Relaxed structures: Fm-3m SrS(100) on F-43m CdS(110)

4 cells of SrS(100) on 3 of CdS(110), with [001] along [001]; the film is strained by +3.2% and −2.7% in the plane and +0.2% along its normal. The learned potential PET-MAD placed the film on the substrate, for up to three pairs of terminations. DFT then relaxed up to 6 Å on each side of the interface, with the rest of the substrate held and the rest of the film rigid, and the same atoms of each slab alone.

The interface (33 Cd, 57 S and 24 Sr atoms), relaxed in r2SCAN+rVV10:
114
Lattice="0 5.862 0 -12.4352 0 0 0 0 51.84" pbc="T T F"
S -10.355 1.59 6.609
S -6.21 1.59 6.609
S -2.065 1.59 6.609
Cd -12.429 0.443 7.258
Cd -8.283 0.443 7.258
Cd -4.138 0.443 7.258
Cd -10.358 2.965 8.706
Cd -6.213 2.965 8.706
Cd -2.067 2.965 8.706
S -12.43 4.418 8.875
S -8.285 4.418 8.875
S -4.14 4.418 8.875
S -10.359 1.511 10.847
S -6.214 1.511 10.847
S -2.069 1.511 10.847
Cd -12.432 0.048 10.941
Cd -8.287 0.048 10.941
Cd -4.142 0.048 10.941
Cd -10.363 2.931 12.951
Cd -6.218 2.931 12.951
Cd -2.072 2.931 12.951
S -8.29 4.396 12.951
S -4.145 4.396 12.951
S 0 4.396 12.951
Cd -8.29 0 15.024
Cd -4.145 0 15.024
Cd 0 0 15.024
S -10.363 1.466 15.024
S -6.218 1.466 15.024
S -2.072 1.466 15.024
Cd -10.363 2.931 17.096
Cd -6.218 2.931 17.096
Cd -2.072 2.931 17.096
S -8.29 4.396 17.096
S -4.145 4.396 17.096
S 0 4.396 17.096
Cd -8.29 0 19.169
Cd -4.145 0 19.169
Cd 0 0 19.169
S -10.363 1.466 19.169
S -6.218 1.466 19.169
S -2.072 1.466 19.169
Cd -10.363 2.931 21.241
Cd -6.218 2.931 21.241
Cd -2.072 2.931 21.241
S -8.29 4.396 21.241
S -4.145 4.396 21.241
S 0 4.396 21.241
Cd -0.003 0.099 23.177
S -10.316 1.453 23.286
S -2.124 1.453 23.286
S -6.22 1.538 23.367
Cd -8.214 5.84 23.351
Cd -4.227 5.84 23.35
S -0.005 4.431 25.21
Cd -10.296 3.037 25.256
Cd -2.15 3.037 25.256
S -8.247 4.428 25.479
S -4.199 4.428 25.479
Cd -6.223 2.845 25.609
Cd -0.006 0.57 26.609
S -6.224 1.146 27.442
S -10.439 1.745 27.402
S -2.009 1.745 27.403
Cd -8.534 0.11 27.498
Cd -3.914 0.11 27.498
S -9.242 5.782 30.097
S -3.207 5.781 30.097
Sr -0.007 0.11 30.204
Sr -9.345 2.895 30.152
Sr -3.103 2.894 30.152
Sr -6.225 0.115 30.299
S -0.007 3.056 30.328
S -6.225 3.076 30.368
Sr -9.318 0.013 33.207
Sr -3.132 0.013 33.207
S -0.008 0.061 33.179
S -9.345 2.941 33.186
S -3.106 2.941 33.186
Sr -6.225 2.994 33.231
Sr -0.008 2.989 33.215
S -6.225 0.068 33.265
S -9.334 0.038 36.218
Sr -6.225 0.038 36.218
S -3.116 0.038 36.218
Sr -0.008 0.038 36.218
Sr -9.334 2.969 36.218
S -6.225 2.969 36.218
Sr -3.116 2.969 36.218
S -0.008 2.969 36.218
Sr -9.334 0.038 39.236
S -6.225 0.038 39.236
Sr -3.116 0.038 39.236
S -0.008 0.038 39.236
S -9.334 2.969 39.236
Sr -6.225 2.969 39.236
S -3.116 2.969 39.236
Sr -0.008 2.969 39.236
S -9.333 0.043 42.239
S -3.115 0.043 42.239
S -6.224 2.974 42.239
S -0.006 2.974 42.239
Sr -6.218 0.041 42.255
Sr 0 0.041 42.255
Sr -9.326 2.972 42.255
Sr -3.109 2.972 42.255
Sr -9.331 0.04 45.193
S -6.222 0.041 45.24
Sr -3.114 0.04 45.193
S -0.004 0.041 45.24
S -9.33 2.972 45.24
Sr -6.222 2.971 45.193
S -3.113 2.972 45.24
Sr -0.005 2.971 45.193

The strained slab of Fm-3m SrS(100) alone (24 S and 24 Sr atoms), relaxed in r2SCAN+rVV10:
48
Lattice="0 5.862 0 -12.4352 0 0 0 0 28.8" pbc="T T F"
S -9.333 0.063 6.884
Sr -6.223 0.064 6.932
S -3.115 0.066 6.884
Sr -0.008 0.064 6.933
Sr -9.331 2.994 6.933
S -6.222 2.997 6.885
Sr -3.112 2.996 6.933
S -0.011 2.996 6.884
Sr -9.335 0.065 9.872
S -6.226 0.066 9.891
Sr -3.119 0.066 9.872
S -0.009 0.066 9.89
S -9.336 2.997 9.89
Sr -6.226 2.995 9.872
S -3.118 2.997 9.89
Sr -0.009 2.994 9.872
S -9.337 0.065 12.894
Sr -6.228 0.065 12.894
S -3.12 0.065 12.894
Sr -0.011 0.065 12.894
Sr -9.337 2.996 12.894
S -6.228 2.996 12.894
Sr -3.12 2.996 12.894
S -0.011 2.996 12.894
Sr -9.337 0.065 15.912
S -6.228 0.065 15.912
Sr -3.12 0.065 15.912
S -0.011 0.065 15.912
S -9.337 2.996 15.912
Sr -6.228 2.996 15.912
S -3.12 2.996 15.912
Sr -0.011 2.996 15.912
S -9.336 0.07 18.915
Sr -6.221 0.068 18.931
S -3.118 0.07 18.915
Sr -0.003 0.068 18.931
Sr -9.33 2.998 18.931
S -6.227 3.001 18.915
Sr -3.112 2.998 18.931
S -0.009 3.001 18.915
Sr -9.334 0.067 21.869
S -6.225 0.068 21.916
Sr -3.117 0.067 21.869
S -0.007 0.068 21.916
S -9.333 2.999 21.916
Sr -6.225 2.998 21.869
S -3.116 2.999 21.916
Sr -0.008 2.998 21.869
